In2SnAs (P63/mmc)

In2SnAs was built from Sc2SnN (P63/mmc; itself a constructed crystal) by replacing Sc by In, then replacing N by As.

How was it computed?
r2SCAN: meta-GGA DFT (our DFT code), gave the structure
HSE06: hybrid DFT (our DFT code), relaxed for itself
PBEsol: plane-wave DFT (our DFT code), relaxed for itself

Computing times, on virtual CPUs of a shared AMD EPYC server
Method | k-points | One run
r2SCAN (our DFT code) | 11×11×2 | 44 s on 1 CPU
r2SCAN (VASP) | 11×11×2 | not given
PBEsol (our DFT code) | 11×11×2 | 36 s on 1 CPU
r2SCAN (our DFT code, second run) | 11×11×2 | 42 s on 2 CPUs
HSE06 (our DFT code) | 9×9×2 | 30 s on 6 CPUs
One run is the wall time to compute the 8-atom cell from scratch, at fixed geometry with those k-points, plus any analysis of its bands, orbitals and charges, which differs between methods.

The cell's proportions changed by 25% as it relaxed. HSE06 tends to make a metal's bands too wide and its moments too large, so a GGA is often nearer to measurement. The density of states is a broadened average over interpolated bands, and can be 20% or more from the value at the Fermi level itself.

Where are the atoms?
{"space_group": "P63/mmc (No. 194)", "abc_angstrom": [3.983, 3.983, 15.013], "angles": [90, 90, 120], "sites": [["As", "2a", 0, 0, 0], ["In", "4f", 0.6667, 0.3333, 0.1075], ["Sn", "2c", 0.3333, 0.6667, 0.25]]}

What does the calculation predict?
Property | Method and value
Formation energy (eV/atom) | r2SCAN gives −0.036, HSE06 gives 0.003, PBEsol gives −0.014
Volume per atom (Å³) | r2SCAN gives 25.78, HSE06 gives 25.80, PBEsol gives 25.15
Bulk modulus (GPa) | HSE06 gives 51, PBEsol gives 54
Density of states at E_F (states/eV per atom) | r2SCAN gives 0.39, HSE06 gives 0.35, PBEsol gives 0.42
Shear modulus (GPa) | HSE06 gives 25
Debye temperature from elasticity (K) | HSE06 gives 216

It has no band gap in r2SCAN. It has none in HSE06 either. The machine-learned potential MACE-MPA-0 disagrees on the Debye temperature from elasticity, giving 143 K.

What is known of its stability?
At 0 K, PBEsol finds no imaginary vibration at the zone centre, though the machine-learned potential MACE-MPA-0 finds it unstable, with imaginary vibration in a supercell of 32 atoms (down to 33i cm⁻¹).